Relaxed surfaces of PtSi (Pnma)

Miller indices refer to the conventional cell with roughly a = 5.6 Å, b = 3.6 Å, c = 5.9 Å. A slab's termination, or an adsorbate's site, needn't be the most stable one. Unless it was free, the lattice is the bulk crystal's, which may come from another functional.

A (101) slab (12 Pt and 12 Si atoms), relaxed in RPBE with the first 12 atoms held:
24
Lattice="3.6502 0 0 0 8.2806 0 0 0 25.0747" pbc="T T F"
Si 0.913 5.931 5.907
Pt 2.738 7.488 5.971
Pt 0.913 3.484 6.084
Si 0.913 1.068 6.599
Si 2.738 3.153 7.516
Si 2.738 6.662 8.185
Pt 2.738 0.82 8.43
Pt 0.913 5.082 8.489
Pt 2.738 3.263 9.993
Pt 0.913 7.459 10.052
Si 0.913 1.618 10.208
Si 0.913 5.033 10.893
Si 2.738 7.136 11.664
Si 2.738 2.259 12.398
Pt 2.738 4.702 12.466
Pt 0.913 0.588 12.564
Pt 0.913 3.056 14.113
Pt 2.738 7.05 14.069
Si 0.913 5.486 14.387
Si 0.913 0.714 15.04
Si 2.738 2.799 15.966
Pt 2.738 0.383 16.469
Pt 0.913 4.656 16.598
Si 2.738 6.218 16.661

A (101) slab with H added as an adsorbate (1 H, 24 Pt and 24 Si atoms), relaxed in RPBE with the first 24 atoms held:
49
Lattice="7.3004 0 0 0 8.2806 0 0 0 25.0747" pbc="T T F"
Si 0.913 5.931 5.907
Si 4.563 5.931 5.907
Pt 2.738 7.488 5.971
Pt 6.388 7.488 5.971
Pt 0.913 3.484 6.084
Pt 4.563 3.484 6.084
Si 0.913 1.068 6.599
Si 4.563 1.068 6.599
Si 2.738 3.153 7.516
Si 6.388 3.153 7.516
Si 2.738 6.662 8.185
Si 6.388 6.662 8.185
Pt 2.738 0.82 8.43
Pt 6.388 0.82 8.43
Pt 0.913 5.082 8.489
Pt 4.563 5.082 8.489
Pt 2.738 3.263 9.993
Pt 6.388 3.263 9.993
Pt 0.913 7.459 10.052
Pt 4.563 7.459 10.052
Si 0.913 1.618 10.208
Si 4.563 1.618 10.208
Si 0.913 5.033 10.893
Si 4.563 5.033 10.893
Si 6.388 7.126 11.654
Si 2.738 7.151 11.684
Si 6.388 2.249 12.394
Si 2.738 2.278 12.402
Pt 2.738 4.739 12.505
Pt 6.388 4.685 12.47
Pt 0.918 0.592 12.558
Pt 4.558 0.592 12.558
Pt 6.388 7.039 14.048
Pt 0.907 3.036 14.125
Pt 4.569 3.036 14.125
Pt 2.738 7.089 14.128
Si 0.911 5.479 14.388
Si 4.564 5.479 14.388
Si 0.935 0.671 15.032
Si 4.541 0.671 15.032
Si 2.738 2.744 15.944
Si 6.388 2.761 15.988
Pt 6.388 0.331 16.438
Pt 2.738 0.304 16.558
Pt 0.946 4.612 16.579
Pt 4.529 4.612 16.579
Si 2.738 6.202 16.726
Si 6.388 6.152 16.653
H 2.738 0.752 18.104

A (101) slab with H added as an adsorbate (1 H, 24 Pt and 24 Si atoms), relaxed in RPBE with the first 24 atoms held:
49
Lattice="7.3004 0 0 0 8.2806 0 0 0 25.0747" pbc="T T F"
Si 0.913 5.931 5.907
Si 4.563 5.931 5.907
Pt 2.738 7.488 5.971
Pt 6.388 7.488 5.971
Pt 0.913 3.484 6.084
Pt 4.563 3.484 6.084
Si 0.913 1.068 6.599
Si 4.563 1.068 6.599
Si 2.738 3.153 7.516
Si 6.388 3.153 7.516
Si 2.738 6.662 8.185
Si 6.388 6.662 8.185
Pt 2.738 0.82 8.43
Pt 6.388 0.82 8.43
Pt 0.913 5.082 8.489
Pt 4.563 5.082 8.489
Pt 2.738 3.263 9.993
Pt 6.388 3.263 9.993
Pt 0.913 7.459 10.052
Pt 4.563 7.459 10.052
Si 0.913 1.618 10.208
Si 4.563 1.618 10.208
Si 0.913 5.033 10.893
Si 4.563 5.033 10.893
Si 2.738 7.141 11.676
Si 6.388 7.132 11.655
Si 2.738 2.269 12.393
Si 6.388 2.253 12.411
Pt 2.738 4.716 12.478
Pt 6.388 4.687 12.475
Pt 0.923 0.599 12.57
Pt 4.552 0.599 12.57
Pt 0.931 3.041 14.137
Pt 4.544 3.041 14.137
Pt 2.738 7.043 14.106
Pt 6.388 7.068 14.051
Si 0.89 5.485 14.358
Si 4.585 5.485 14.358
Si 0.928 0.673 15.044
Si 4.548 0.673 15.044
Si 2.738 2.76 15.975
Si 6.388 2.779 15.952
Pt 2.738 0.398 16.541
Pt 6.388 0.393 16.473
Pt 0.847 4.643 16.559
Pt 4.628 4.643 16.559
Si 2.738 6.125 16.634
Si 6.388 6.258 16.736
H 2.738 7.389 17.797

A (101) slab (24 Pt and 24 Si atoms), relaxed in RPBE with the first 24 atoms held:
48
Lattice="7.3004 0 0 0 8.2806 0 0 0 25.0747" pbc="T T F"
Si 0.913 5.931 5.907
Si 4.563 5.931 5.907
Pt 2.738 7.488 5.971
Pt 6.388 7.488 5.971
Pt 0.913 3.484 6.084
Pt 4.563 3.484 6.084
Si 0.913 1.068 6.599
Si 4.563 1.068 6.599
Si 2.738 3.153 7.516
Si 6.388 3.153 7.516
Si 2.738 6.662 8.185
Si 6.388 6.662 8.185
Pt 2.738 0.82 8.43
Pt 6.388 0.82 8.43
Pt 0.913 5.082 8.489
Pt 4.563 5.082 8.489
Pt 2.738 3.263 9.993
Pt 6.388 3.263 9.993
Pt 0.913 7.459 10.052
Pt 4.563 7.459 10.052
Si 0.913 1.618 10.208
Si 4.563 1.618 10.208
Si 0.913 5.033 10.893
Si 4.563 5.033 10.893
Si 2.738 7.134 11.664
Si 6.388 7.135 11.665
Si 2.738 2.262 12.403
Si 6.388 2.261 12.402
Pt 2.738 4.701 12.468
Pt 6.388 4.703 12.468
Pt 0.914 0.596 12.567
Pt 4.561 0.596 12.567
Pt 0.91 3.06 14.121
Pt 4.566 3.06 14.121
Pt 2.738 7.057 14.068
Pt 6.388 7.054 14.071
Si 0.915 5.492 14.388
Si 4.56 5.492 14.388
Si 0.916 0.71 15.046
Si 4.56 0.71 15.046
Si 2.738 2.8 15.959
Si 6.388 2.801 15.969
Pt 2.738 0.39 16.482
Pt 6.388 0.384 16.475
Pt 0.921 4.663 16.597
Pt 4.554 4.663 16.597
Si 2.738 6.231 16.677
Si 6.388 6.217 16.662
